Relaxed structures from a DFT study of H on Se's site in free-standing monolayer 1T-SnSe2

They can include metastable forms and reference structures, such as a clean host or a free molecule. Learned potentials proposed many of the starting structures, and made any amorphous part.

A slab (HSe71Sn36, charge +2, net moment 1 μB), relaxed in r2SCAN+rVV10:
108
Lattice="22.8928 0 0 -11.4464 19.8258 0 0 0 19" pbc="T T F"
Se -0.001 4.317 7.838
Se 3.967 4.473 7.764
Se 18.924 4.473 7.766
Se 1.897 1.058 7.922
Se 20.994 1.058 7.923
Se -1.927 7.711 7.892
Se 1.925 7.711 7.891
Se 5.748 1.088 7.963
Se 9.556 1.111 8.027
Se 13.336 1.111 8.028
Se 17.143 1.088 7.965
Se 7.691 4.418 7.983
Se 11.446 4.423 8.043
Se 15.201 4.418 7.985
Se 9.56 7.734 8.043
Se 13.332 7.734 8.044
Se 5.773 7.751 7.964
Se 17.119 7.751 7.966
Se -3.84 11.018 8
Se -0.001 11.018 7.968
Se 3.839 11.018 8
Se -5.738 14.304 8.038
Se -1.916 14.311 8.02
Se 1.915 14.311 8.02
Se 5.737 14.305 8.037
Se -7.632 17.597 8.004
Se -3.809 17.606 8.015
Se 0 17.621 8.032
Se 3.808 17.606 8.016
Se 7.63 17.598 8.004
Se 7.656 11.034 8.05
Se 11.446 11.034 8.077
Se 15.236 11.034 8.051
Se 9.554 14.333 8.065
Se 13.338 14.333 8.065
Se 11.446 17.696 8.065
Sn 2.118 3.36 9.173
Sn 20.773 3.361 9.175
Sn -0.001 6.596 9.416
Sn 5.781 3.296 9.5
Sn 17.11 3.296 9.502
Sn 3.844 6.634 9.46
Sn 19.048 6.634 9.462
Sn -1.905 9.91 9.526
Sn 1.904 9.91 9.526
Sn -7.621 19.808 9.53
Sn 7.62 19.809 9.532
Sn 9.555 3.304 9.622
Sn 13.336 3.304 9.624
Sn 7.652 6.622 9.582
Sn 11.446 6.621 9.643
Sn 15.239 6.622 9.584
Sn 5.734 9.927 9.601
Sn 17.157 9.927 9.602
Sn -3.812 13.216 9.612
Sn 0 13.213 9.585
Sn 3.81 13.216 9.612
Sn 7.634 13.227 9.649
Sn -9.545 16.543 9.624
Sn -5.715 16.517 9.6
Sn -1.902 16.511 9.607
Sn 1.901 16.511 9.608
Sn 5.714 16.517 9.6
Sn 9.543 16.543 9.624
Sn -3.801 19.811 9.576
Sn -0.001 19.812 9.623
Sn 3.8 19.811 9.577
Sn -0.001 0.08 9.677
Sn 9.545 9.926 9.651
Sn 13.346 9.926 9.652
Sn -7.636 13.227 9.65
Sn 11.446 13.227 9.667
H -0.003 1.624 10.553
Se -1.875 5.368 10.937
Se 1.874 5.367 10.935
Se 3.733 2.254 11.012
Se 19.16 2.254 11.014
Se 5.684 5.489 11.078
Se 17.208 5.489 11.08
Se -0.001 8.733 11.074
Se -3.78 8.755 11.115
Se 3.779 8.755 11.114
Se 7.597 2.203 11.159
Se 11.445 2.194 11.206
Se 15.294 2.203 11.16
Se 9.52 5.506 11.196
Se 13.37 5.506 11.197
Se 7.61 8.799 11.19
Se 11.445 8.813 11.23
Se 15.282 8.799 11.191
Se -5.703 12.105 11.201
Se -1.895 12.073 11.157
Se 1.894 12.073 11.157
Se 5.702 12.105 11.2
Se 9.529 12.126 11.235
Se 13.362 12.126 11.236
Se -7.625 15.448 11.203
Se -3.814 15.421 11.188
Se -0.001 15.402 11.183
Se 3.812 15.421 11.189
Se 7.624 15.447 11.203
Se 11.446 15.454 11.219
Se -1.92 18.721 11.188
Se 1.918 18.721 11.188
Se -9.508 18.767 11.178
Se -5.733 18.752 11.157
Se 5.732 18.752 11.158
Se 9.507 18.766 11.178

A slab (HSe71Sn36, charge +1), relaxed in r2SCAN+rVV10:
108
Lattice="22.8928 0 0 -11.4464 19.8258 0 0 0 19" pbc="T T F"
Se 3.956 4.467 7.796
Se 18.937 4.468 7.797
Se 0 4.315 7.894
Se -1.917 7.701 7.924
Se 1.916 7.701 7.923
Se 1.893 1.062 7.973
Se 5.735 1.088 7.987
Se 9.546 1.099 8.016
Se 13.347 1.099 8.016
Se 17.158 1.089 7.986
Se 20.997 1.061 7.969
Se 7.676 4.408 7.969
Se 11.447 4.41 8.006
Se 15.218 4.409 7.97
Se 5.757 7.742 7.952
Se 9.554 7.728 7.992
Se 13.34 7.728 7.993
Se 17.136 7.742 7.954
Se -3.82 11.013 7.994
Se 0 11.007 7.983
Se 3.82 11.013 7.992
Se 7.644 11.037 8.006
Se 11.447 11.037 8.017
Se 15.249 11.037 8.008
Se -5.726 14.318 8.021
Se -1.908 14.311 8.014
Se 1.908 14.311 8.013
Se 5.725 14.318 8.018
Se 9.55 14.349 8.034
Se 13.344 14.349 8.036
Se -7.634 17.613 8.02
Se -3.814 17.613 8.017
Se 0 17.616 8.021
Se 3.814 17.613 8.016
Se 7.634 17.613 8.017
Se 11.447 17.708 8.082
Sn 2.122 3.361 9.227
Sn 20.77 3.359 9.225
Sn 5.786 3.297 9.519
Sn 17.106 3.297 9.519
Sn 0 6.596 9.467
Sn 3.848 6.636 9.482
Sn 7.651 6.62 9.546
Sn 15.242 6.62 9.548
Sn 19.045 6.635 9.483
Sn -1.906 9.908 9.549
Sn 1.906 9.908 9.547
Sn 9.555 3.305 9.586
Sn 13.338 3.305 9.587
Sn 11.447 6.619 9.581
Sn 5.735 9.927 9.565
Sn 9.544 9.927 9.586
Sn 13.35 9.927 9.587
Sn 17.158 9.927 9.568
Sn -7.636 13.23 9.601
Sn -3.814 13.213 9.591
Sn 0 13.21 9.586
Sn 3.814 13.213 9.588
Sn 7.636 13.23 9.598
Sn 11.446 13.232 9.61
Sn -9.545 16.539 9.626
Sn -5.717 16.516 9.601
Sn -1.904 16.512 9.599
Sn 1.904 16.512 9.597
Sn 5.718 16.516 9.598
Sn 9.544 16.539 9.624
Sn -7.618 19.807 9.574
Sn -3.802 19.813 9.587
Sn 0 19.816 9.599
Sn 3.802 19.813 9.585
Sn 7.619 19.807 9.572
Sn -0.001 0.069 9.721
H -0.008 1.612 10.603
Se 3.748 2.253 11.049
Se 19.146 2.252 11.049
Se -1.882 5.374 10.977
Se 1.884 5.377 10.977
Se 5.701 5.496 11.078
Se 17.192 5.495 11.08
Se 0 8.747 11.099
Se -3.796 8.766 11.117
Se 3.797 8.767 11.115
Se 7.622 8.803 11.144
Se 15.271 8.803 11.146
Se 7.618 2.21 11.153
Se 11.446 2.203 11.175
Se 15.275 2.209 11.154
Se 9.53 5.514 11.151
Se 13.363 5.513 11.152
Se 11.446 8.815 11.163
Se -5.715 12.103 11.167
Se -1.903 12.085 11.153
Se 1.903 12.085 11.152
Se 5.716 12.103 11.164
Se 9.534 12.12 11.177
Se 13.358 12.12 11.179
Se -7.624 15.428 11.185
Se -3.811 15.413 11.176
Se 0 15.405 11.174
Se 3.812 15.413 11.174
Se 7.623 15.427 11.183
Se 11.446 15.434 11.201
Se -9.505 18.749 11.204
Se -5.717 18.741 11.167
Se -1.907 18.721 11.176
Se 1.908 18.721 11.175
Se 5.718 18.741 11.165
Se 9.503 18.747 11.202

A slab (HSe71Sn36, net moment 1 μB), relaxed in r2SCAN+rVV10:
108
Lattice="22.8928 0 0 -11.4464 19.8258 0 0 0 19" pbc="T T F"
Se 3.951 4.458 7.814
Se 18.949 4.469 7.789
Se -0.01 4.317 7.892
Se -1.912 7.691 7.914
Se 1.926 7.703 7.919
Se 5.756 7.729 7.943
Se 17.146 7.745 7.94
Se 1.901 1.043 7.973
Se 5.743 1.091 7.99
Se 9.546 1.089 8.008
Se 13.355 1.099 8.005
Se 17.16 1.08 7.978
Se 21.011 1.067 7.974
Se 7.665 4.407 7.962
Se 11.455 4.411 7.99
Se 15.213 4.408 7.954
Se 9.559 7.731 7.978
Se 13.342 7.722 7.975
Se -3.822 11.016 7.983
Se 0.015 11.012 7.972
Se 3.818 11.016 7.981
Se 7.654 11.043 7.996
Se 11.446 11.043 8.005
Se 15.262 11.045 7.997
Se -5.722 14.315 8.017
Se -1.901 14.315 8.007
Se 1.911 14.308 8.003
Se 5.735 14.325 8.012
Se 9.554 14.346 8.029
Se 13.352 14.356 8.034
Se -7.637 17.618 8.024
Se -3.802 17.618 8.016
Se -0.003 17.617 8.012
Se 3.827 17.618 8.009
Se 7.635 17.618 8.016
Se 11.458 17.713 8.085
Sn 20.776 3.367 9.228
Sn 2.108 3.352 9.258
Sn 5.786 3.297 9.523
Sn 17.111 3.299 9.51
Sn 0.008 6.593 9.468
Sn 3.849 6.633 9.483
Sn 7.655 6.62 9.536
Sn 15.248 6.62 9.531
Sn 19.052 6.637 9.473
Sn -1.898 9.905 9.538
Sn 1.912 9.906 9.538
Sn 9.558 3.306 9.576
Sn 13.342 3.307 9.571
Sn 11.451 6.619 9.563
Sn -5.729 9.927 9.555
Sn 5.74 9.926 9.555
Sn 9.549 9.928 9.572
Sn 13.355 9.927 9.573
Sn -7.63 13.232 9.596
Sn -3.807 13.213 9.583
Sn 0.006 13.21 9.576
Sn 3.821 13.214 9.579
Sn 7.643 13.232 9.59
Sn 11.452 13.234 9.605
Sn -9.539 16.543 9.629
Sn -5.713 16.52 9.603
Sn -1.899 16.514 9.593
Sn 1.911 16.514 9.589
Sn 5.724 16.52 9.594
Sn 9.553 16.545 9.624
Sn -7.614 19.812 9.581
Sn -3.797 19.816 9.586
Sn 0.005 19.818 9.59
Sn 3.808 19.817 9.578
Sn 7.625 19.812 9.572
Sn 0.012 0.077 9.723
H 0.028 1.624 10.602
Se 19.162 2.254 11.048
Se -1.89 5.381 10.979
Se 1.9 5.41 10.996
Se 15.27 2.21 11.143
Se 3.775 2.25 11.067
Se 5.708 5.499 11.077
Se 9.541 5.525 11.14
Se 13.364 5.514 11.134
Se 17.197 5.509 11.07
Se -3.802 8.765 11.106
Se 0.015 8.751 11.094
Se 3.8 8.769 11.107
Se 7.639 8.805 11.134
Se 11.445 8.812 11.148
Se 15.283 8.803 11.132
Se -1.893 12.093 11.145
Se 1.908 12.085 11.142
Se 7.62 2.21 11.151
Se 11.463 2.206 11.165
Se -5.711 12.1 11.158
Se 5.726 12.114 11.156
Se 9.538 12.117 11.168
Se 13.366 12.124 11.171
Se -7.625 15.422 11.187
Se -3.796 15.411 11.173
Se 0.001 15.402 11.166
Se 3.824 15.413 11.167
Se 7.626 15.429 11.178
Se 11.458 15.432 11.201
Se -9.501 18.746 11.211
Se -5.706 18.749 11.171
Se -1.901 18.721 11.171
Se 1.915 18.73 11.168
Se 5.718 18.741 11.161
Se 9.511 18.763 11.206

A slab (HSe71Sn36, net moment 1 μB), relaxed in r2SCAN+rVV10:
108
Lattice="22.8928 0 0 -11.4464 19.8258 0 0 0 19" pbc="T T F"
Se 3.949 4.467 7.809
Se 18.943 4.466 7.814
Se -0.001 4.304 7.901
Se -1.927 7.7 7.936
Se 1.927 7.701 7.935
Se 1.885 1.066 7.964
Se 5.748 1.096 7.975
Se 9.538 1.102 8.003
Se 13.357 1.102 8.006
Se 17.145 1.096 7.981
Se 21.005 1.066 7.967
Se 7.673 4.398 7.964
Se 11.447 4.409 7.997
Se 15.221 4.398 7.968
Se 5.743 7.74 7.953
Se 9.56 7.727 7.981
Se 13.334 7.726 7.982
Se 17.15 7.738 7.955
Se -3.816 10.999 7.988
Se 0 11.003 7.985
Se 3.816 11 7.991
Se 7.64 11.035 7.993
Se 11.446 11.028 7.995
Se 15.253 11.034 7.991
Se -5.73 14.32 7.999
Se -1.897 14.311 8
Se 1.899 14.311 8.003
Se 5.729 14.32 8.004
Se 9.539 14.353 8.011
Se 13.352 14.353 8.008
Se -7.633 17.611 7.998
Se -3.811 17.616 7.998
Se 0.001 17.608 8.004
Se 3.812 17.616 8.004
Se 7.631 17.611 8.003
Se 11.445 17.712 8.063
Sn 2.116 3.36 9.242
Sn 20.777 3.359 9.247
Sn 5.785 3.296 9.519
Sn 17.108 3.296 9.526
Sn 0 6.588 9.488
Sn 3.845 6.634 9.495
Sn 7.65 6.619 9.543
Sn 15.243 6.619 9.546
Sn 19.048 6.634 9.498
Sn 9.555 3.305 9.577
Sn 13.338 3.305 9.58
Sn 11.447 6.618 9.57
Sn -1.905 9.903 9.553
Sn 1.905 9.903 9.554
Sn 5.735 9.925 9.563
Sn 9.543 9.927 9.569
Sn 13.35 9.926 9.569
Sn 17.158 9.925 9.561
Sn -7.636 13.231 9.575
Sn -3.814 13.212 9.576
Sn 0 13.208 9.579
Sn 3.814 13.211 9.58
Sn 7.636 13.231 9.579
Sn 11.447 13.234 9.583
Sn -9.546 16.544 9.601
Sn -5.718 16.518 9.578
Sn -1.904 16.512 9.58
Sn 1.904 16.512 9.584
Sn 5.718 16.518 9.584
Sn 9.545 16.543 9.604
Sn -7.619 19.81 9.56
Sn -3.802 19.814 9.571
Sn 0 19.817 9.585
Sn 3.802 19.814 9.577
Sn 7.619 19.81 9.566
Sn -0.001 0.075 9.708
H -0.002 1.613 10.599
Se -1.904 5.378 11.003
Se 1.906 5.377 11.001
Se 7.622 2.204 11.145
Se 3.752 2.255 11.052
Se 19.142 2.254 11.058
Se 5.698 5.493 11.084
Se 9.542 5.511 11.145
Se 13.35 5.512 11.147
Se 17.196 5.494 11.088
Se -3.804 8.772 11.121
Se 0 8.76 11.112
Se 3.804 8.771 11.121
Se 7.628 8.815 11.138
Se 11.447 8.817 11.146
Se 15.265 8.816 11.138
Se -1.897 12.087 11.148
Se -5.706 18.735 11.15
Se 11.446 2.211 11.167
Se 15.27 2.205 11.151
Se -5.728 12.107 11.151
Se 1.896 12.086 11.15
Se 5.728 12.106 11.155
Se 9.53 12.12 11.156
Se 13.364 12.121 11.154
Se -7.627 15.428 11.159
Se -3.813 15.422 11.157
Se -0.001 15.406 11.16
Se 3.812 15.421 11.162
Se 7.628 15.427 11.164
Se 11.447 15.44 11.177
Se -9.512 18.745 11.188
Se -1.915 18.717 11.16
Se 1.913 18.717 11.164
Se 5.706 18.735 11.156
Se 9.513 18.744 11.191

A slab (HSe71Sn36, charge +1), relaxed in HSE06:
108
Lattice="22.9362 0 0 -11.4681 19.8634 0 0 0 19" pbc="T T F"
Se 3.975 4.48 7.79
Se 18.961 4.48 7.79
Se 0 4.319 7.904
Se -1.921 7.714 7.924
Se 1.92 7.713 7.924
Se 1.894 1.063 8.006
Se 5.744 1.09 8
Se 9.563 1.099 8.02
Se 13.373 1.099 8.02
Se 17.191 1.09 7.999
Se 21.042 1.063 8.004
Se 7.691 4.416 7.97
Se 11.468 4.418 8.004
Se 15.245 4.416 7.97
Se 9.572 7.745 7.99
Se 13.364 7.745 7.99
Se 5.769 7.759 7.95
Se 17.167 7.759 7.95
Se -3.827 11.035 7.994
Se 0 11.026 7.984
Se 3.827 11.035 7.994
Se 7.659 11.063 8.008
Se 11.468 11.065 8.019
Se 15.277 11.063 8.008
Se -5.737 14.349 8.028
Se -1.912 14.339 8.018
Se 1.911 14.339 8.018
Se 5.737 14.349 8.028
Se -3.823 17.646 8.027
Se 0 17.648 8.026
Se 3.823 17.646 8.026
Se -7.651 17.651 8.041
Se 7.651 17.65 8.04
Se 9.569 14.385 8.05
Se 13.367 14.385 8.051
Se 11.468 17.751 8.119
Sn 2.145 3.375 9.207
Sn 20.791 3.375 9.206
Sn 5.805 3.302 9.513
Sn 17.131 3.302 9.512
Sn 0 6.605 9.452
Sn 7.667 6.635 9.53
Sn 15.269 6.635 9.53
Sn 3.858 6.652 9.466
Sn 19.078 6.652 9.467
Sn -1.91 9.927 9.534
Sn 1.91 9.927 9.534
Sn 9.576 3.312 9.573
Sn 13.361 3.312 9.573
Sn 11.468 6.633 9.563
Sn 5.746 9.947 9.551
Sn 9.562 9.948 9.571
Sn 13.374 9.948 9.571
Sn 17.19 9.947 9.551
Sn -3.821 13.239 9.579
Sn 0 13.235 9.575
Sn 3.821 13.239 9.579
Sn -7.649 13.255 9.592
Sn 7.649 13.255 9.592
Sn 11.468 13.259 9.607
Sn -5.727 16.549 9.6
Sn -1.907 16.544 9.59
Sn 1.907 16.544 9.59
Sn 5.727 16.549 9.599
Sn -9.557 16.569 9.64
Sn 9.557 16.569 9.639
Sn -7.632 19.847 9.583
Sn 7.632 19.847 9.582
Sn -3.807 19.852 9.581
Sn 0 19.854 9.588
Sn 3.807 19.852 9.58
Sn 0 0.047 9.76
H -0.003 1.563 10.651
Se -1.893 5.385 10.946
Se 1.892 5.385 10.946
Se 3.766 2.268 11.03
Se 19.171 2.268 11.03
Se 5.713 5.51 11.049
Se 17.223 5.51 11.049
Se 7.641 2.217 11.131
Se 11.468 2.21 11.148
Se 15.296 2.217 11.131
Se 9.549 5.527 11.121
Se 13.387 5.527 11.121
Se -3.805 8.784 11.086
Se 0 8.76 11.068
Se 3.805 8.784 11.086
Se 7.637 8.821 11.114
Se 11.468 8.832 11.131
Se 15.299 8.82 11.114
Se -5.724 12.123 11.14
Se -1.906 12.106 11.126
Se 1.906 12.106 11.126
Se 5.724 12.123 11.14
Se 0 15.433 11.15
Se 9.551 12.14 11.154
Se 13.385 12.14 11.154
Se -7.63 15.449 11.172
Se -3.815 15.44 11.154
Se 3.815 15.44 11.154
Se 7.63 15.449 11.172
Se 11.468 15.458 11.193
Se -9.505 18.771 11.21
Se -5.721 18.778 11.152
Se -1.908 18.757 11.153
Se 1.908 18.757 11.153
Se 5.721 18.778 11.151
Se 9.505 18.77 11.209

A slab (HSe71Sn36, net moment 1 μB), relaxed in HSE06:
108
Lattice="22.9362 0 0 -11.4681 19.8634 0 0 0 19" pbc="T T F"
Se 3.978 4.474 7.789
Se 18.961 4.476 7.778
Se 0.002 4.297 7.876
Se -1.941 7.716 7.893
Se 1.942 7.715 7.896
Se 17.168 7.76 7.944
Se 0 11.025 7.94
Se 1.881 1.057 8.008
Se 5.756 1.097 7.996
Se 9.551 1.11 8.009
Se 13.381 1.11 8.001
Se 17.18 1.097 7.98
Se 21.06 1.057 8
Se 7.693 4.408 7.978
Se 11.466 4.426 8.014
Se 15.24 4.409 7.967
Se 9.584 7.75 8.012
Se 5.768 7.758 7.95
Se 13.349 7.751 8.009
Se -3.837 11.025 7.968
Se 3.837 11.022 7.967
Se 7.669 11.06 8.017
Se 11.468 11.057 8.046
Se 15.268 11.063 8.019
Se -1.91 14.345 7.977
Se 1.907 14.343 7.972
Se -5.757 14.354 8.019
Se 5.757 14.351 8.01
Se -7.658 17.642 8.047
Se -0.002 17.645 7.986
Se 7.66 17.641 8.033
Se -3.831 17.652 8.007
Se 3.829 17.65 7.994
Se 9.567 14.385 8.064
Se 13.371 14.387 8.069
Se 11.47 17.747 8.132
Sn 2.142 3.376 9.203
Sn 20.796 3.376 9.195
Sn 0 6.599 9.423
Sn 5.805 3.302 9.518
Sn 17.131 3.302 9.503
Sn 7.666 6.633 9.546
Sn 15.27 6.634 9.538
Sn 3.856 6.652 9.458
Sn 19.08 6.652 9.451
Sn -1.909 9.924 9.495
Sn 1.908 9.923 9.496
Sn 5.746 9.945 9.547
Sn 17.19 9.946 9.546
Sn 0 13.234 9.524
Sn 3.82 13.237 9.544
Sn 1.907 16.544 9.544
Sn 9.576 3.313 9.579
Sn 13.361 3.313 9.571
Sn 11.468 6.632 9.587
Sn 9.561 9.946 9.596
Sn 13.375 9.947 9.596
Sn -3.821 13.237 9.551
Sn -7.649 13.255 9.602
Sn 7.649 13.255 9.595
Sn 11.468 13.259 9.633
Sn -1.907 16.544 9.552
Sn -5.727 16.551 9.592
Sn 5.727 16.551 9.578
Sn 9.558 16.572 9.649
Sn -7.631 19.852 9.587
Sn -3.807 19.853 9.57
Sn 0 19.855 9.563
Sn 3.806 19.853 9.554
Sn 7.631 19.852 9.571
Sn -9.558 16.572 9.657
Sn 0 0.052 9.766
H -0.003 1.567 10.659
Se -1.911 5.389 10.933
Se 1.907 5.389 10.938
Se 3.763 2.281 11.033
Se 19.171 2.279 11.02
Se 17.24 5.505 11.044
Se -0.001 8.777 11.035
Se 7.642 2.211 11.133
Se 11.471 2.211 11.143
Se 15.297 2.21 11.119
Se 5.696 5.508 11.055
Se 9.558 5.52 11.139
Se 13.381 5.518 11.133
Se -3.799 8.787 11.065
Se 3.798 8.789 11.069
Se 7.629 8.833 11.129
Se 15.308 8.83 11.126
Se -5.723 12.122 11.133
Se -1.89 12.103 11.086
Se 1.891 12.104 11.084
Se 5.722 12.125 11.128
Se -3.806 15.446 11.129
Se 0.002 15.43 11.103
Se 3.808 15.448 11.119
Se -1.911 18.747 11.128
Se 1.916 18.747 11.121
Se -5.704 18.772 11.149
Se 5.704 18.772 11.133
Se 11.469 8.831 11.158
Se 9.537 12.14 11.174
Se 13.398 12.139 11.176
Se -7.624 15.451 11.179
Se 7.622 15.453 11.169
Se 11.466 15.47 11.213
Se -9.514 18.775 11.222
Se 9.509 18.775 11.213

A slab (HSe71Sn36, charge -1), relaxed in r2SCAN+rVV10:
108
Lattice="22.8928 0 0 -11.4464 19.8258 0 0 0 19" pbc="T T F"
Se 18.951 4.479 7.789
Se -0.035 4.343 7.894
Se 3.934 4.449 7.856
Se -1.907 7.678 7.926
Se 1.925 7.704 7.938
Se 17.143 7.748 7.947
Se 1.913 1.013 7.971
Se 5.744 1.091 8.001
Se 9.547 1.076 8.013
Se 13.352 1.1 8.009
Se 17.159 1.068 7.974
Se 21.012 1.075 7.969
Se 7.645 4.412 7.974
Se 11.457 4.414 7.996
Se 15.197 4.417 7.954
Se 5.75 7.711 7.958
Se 9.554 7.729 7.986
Se 13.34 7.711 7.978
Se -3.83 11.023 7.992
Se 0.028 11.019 7.984
Se 3.806 11.021 7.993
Se 7.656 11.043 8.002
Se 11.436 11.046 8.006
Se 15.27 11.048 8
Se -5.717 14.304 8.02
Se -1.9 14.313 8.016
Se 1.911 14.297 8.012
Se 5.732 14.323 8.015
Se 9.552 14.33 8.023
Se 13.352 14.355 8.032
Se -7.641 17.627 8.027
Se -3.788 17.623 8.019
Se -0.011 17.622 8.017
Se 3.835 17.622 8.008
Se 7.625 17.623 8.008
Se 11.468 17.713 8.076
Sn 20.775 3.375 9.222
Sn 2.077 3.333 9.313
Sn 5.776 3.295 9.542
Sn 17.11 3.302 9.508
Sn 0.009 6.589 9.489
Sn 3.842 6.624 9.506
Sn 7.649 6.617 9.55
Sn 15.246 6.62 9.535
Sn 19.051 6.639 9.482
Sn 9.553 3.306 9.584
Sn 13.34 3.307 9.575
Sn 11.447 6.618 9.569
Sn -5.729 9.927 9.563
Sn -1.898 9.904 9.551
Sn 1.912 9.903 9.554
Sn 5.738 9.922 9.568
Sn 9.546 9.926 9.577
Sn 13.353 9.927 9.576
Sn -7.63 13.232 9.597
Sn -3.807 13.212 9.591
Sn 0.007 13.208 9.587
Sn 3.821 13.213 9.588
Sn 7.643 13.232 9.591
Sn 11.452 13.235 9.602
Sn -9.537 16.544 9.626
Sn -5.713 16.521 9.605
Sn -1.899 16.514 9.599
Sn 1.912 16.515 9.594
Sn 5.725 16.521 9.592
Sn 9.556 16.548 9.613
Sn -7.613 19.815 9.591
Sn -3.799 19.817 9.593
Sn 0.004 19.819 9.595
Sn 3.808 19.818 9.577
Sn 7.627 19.814 9.564
Sn 0.02 0.078 9.709
H 0.039 1.627 10.587
Se 19.179 2.243 11.045
Se -1.896 5.377 10.99
Se 1.899 5.457 11.038
Se 3.813 2.226 11.103
Se 15.264 2.207 11.144
Se 5.712 5.5 11.098
Se 13.364 5.515 11.139
Se 17.193 5.521 11.076
Se 0.022 8.744 11.112
Se -3.818 8.76 11.119
Se 3.795 8.766 11.123
Se 7.651 8.801 11.145
Se 15.288 8.798 11.137
Se 7.614 2.206 11.162
Se 11.476 2.199 11.172
Se 9.542 5.537 11.15
Se 11.436 8.809 11.153
Se -5.713 12.101 11.164
Se -1.896 12.106 11.157
Se 1.91 12.087 11.155
Se 5.729 12.132 11.166
Se 9.54 12.12 11.168
Se 13.363 12.135 11.172
Se -7.638 15.414 11.189
Se -3.789 15.404 11.179
Se -0.005 15.399 11.174
Se 3.836 15.409 11.172
Se 7.626 15.43 11.173
Se 11.464 15.427 11.196
Se -9.507 18.741 11.211
Se -1.899 18.72 11.177
Se 1.916 18.741 11.171
Se 5.72 18.741 11.157
Se -5.707 18.755 11.179
Se 9.51 18.779 11.198

A slab (HSe71Sn36, charge -2, net moment 1 μB), relaxed in r2SCAN+rVV10:
108
Lattice="22.8928 0 0 -11.4464 19.8258 0 0 0 19" pbc="T T F"
Se 3.932 4.455 7.841
Se 18.95 4.471 7.802
Se -0.023 4.337 7.877
Se -1.922 7.678 7.922
Se 1.925 7.691 7.928
Se 17.142 7.731 7.948
Se 1.902 1.021 7.954
Se 5.749 1.084 7.995
Se 9.537 1.078 8.02
Se 13.349 1.09 8.014
Se 17.141 1.07 7.976
Se 21.001 1.054 7.952
Se 7.656 4.412 7.973
Se 11.447 4.418 8.004
Se 15.202 4.415 7.959
Se 5.743 7.712 7.956
Se 9.555 7.718 7.991
Se 13.33 7.71 7.985
Se -3.829 11.021 7.987
Se 0.011 11.022 7.977
Se 3.809 11.019 7.987
Se 7.645 11.046 8.001
Se 11.437 11.044 8.005
Se 15.258 11.049 8
Se -5.728 14.305 8.017
Se -1.903 14.307 8.013
Se 1.9 14.298 8.01
Se 5.728 14.314 8.012
Se 9.541 14.33 8.02
Se 13.351 14.343 8.025
Se -7.64 17.625 8.016
Se -3.802 17.629 8.018
Se -0.011 17.623 8.019
Se 3.817 17.628 8.008
Se 7.624 17.622 8.003
Se 11.454 17.714 8.064
Sn 20.785 3.36 9.237
Sn 2.076 3.338 9.286
Sn 5.773 3.295 9.538
Sn 17.108 3.298 9.514
Sn 0.001 6.581 9.481
Sn 3.836 6.624 9.5
Sn 15.242 6.617 9.542
Sn 19.049 6.631 9.484
Sn -1.904 9.898 9.546
Sn 1.903 9.898 9.547
Sn 9.549 3.305 9.593
Sn 13.336 3.305 9.585
Sn 7.644 6.616 9.553
Sn 11.443 6.616 9.578
Sn 5.731 9.92 9.567
Sn 9.541 9.925 9.58
Sn 13.348 9.925 9.579
Sn 17.159 9.922 9.563
Sn -7.636 13.231 9.594
Sn -3.814 13.209 9.588
Sn -0.001 13.205 9.584
Sn 3.813 13.209 9.585
Sn 7.635 13.231 9.589
Sn 11.445 13.234 9.598
Sn -9.546 16.546 9.616
Sn -5.719 16.52 9.602
Sn -1.906 16.512 9.601
Sn 1.904 16.513 9.596
Sn 5.717 16.52 9.59
Sn 9.548 16.548 9.608
Sn -7.62 19.816 9.579
Sn -3.805 19.816 9.595
Sn -0.002 19.818 9.603
Sn 3.801 19.816 9.582
Sn 7.619 19.815 9.562
Sn 0.006 0.084 9.686
H 0.02 1.639 10.559
Se -1.909 5.393 10.998
Se 1.902 5.437 11.025
Se 3.784 2.227 11.09
Se 19.153 2.236 11.056
Se 5.698 5.505 11.097
Se 13.354 5.522 11.15
Se 17.194 5.515 11.081
Se 0.008 8.739 11.108
Se -3.815 8.752 11.117
Se 3.795 8.757 11.121
Se 7.635 8.8 11.15
Se 15.274 8.798 11.144
Se 7.609 2.199 11.166
Se 11.459 2.196 11.185
Se 15.268 2.199 11.152
Se 9.539 5.535 11.158
Se 11.437 8.804 11.159
Se -5.725 12.111 11.164
Se -1.898 12.1 11.153
Se 1.898 12.089 11.151
Se 5.726 12.128 11.164
Se 9.529 12.128 11.169
Se 13.361 12.135 11.171
Se -7.643 15.414 11.184
Se -3.805 15.4 11.18
Se -0.006 15.389 11.175
Se 3.822 15.403 11.173
Se 7.629 15.423 11.172
Se 11.451 15.43 11.192
Se -1.912 18.725 11.183
Se 1.914 18.736 11.177
Se 5.711 18.746 11.159
Se -9.521 18.758 11.198
Se -5.713 18.753 11.175
Se 9.515 18.778 11.19
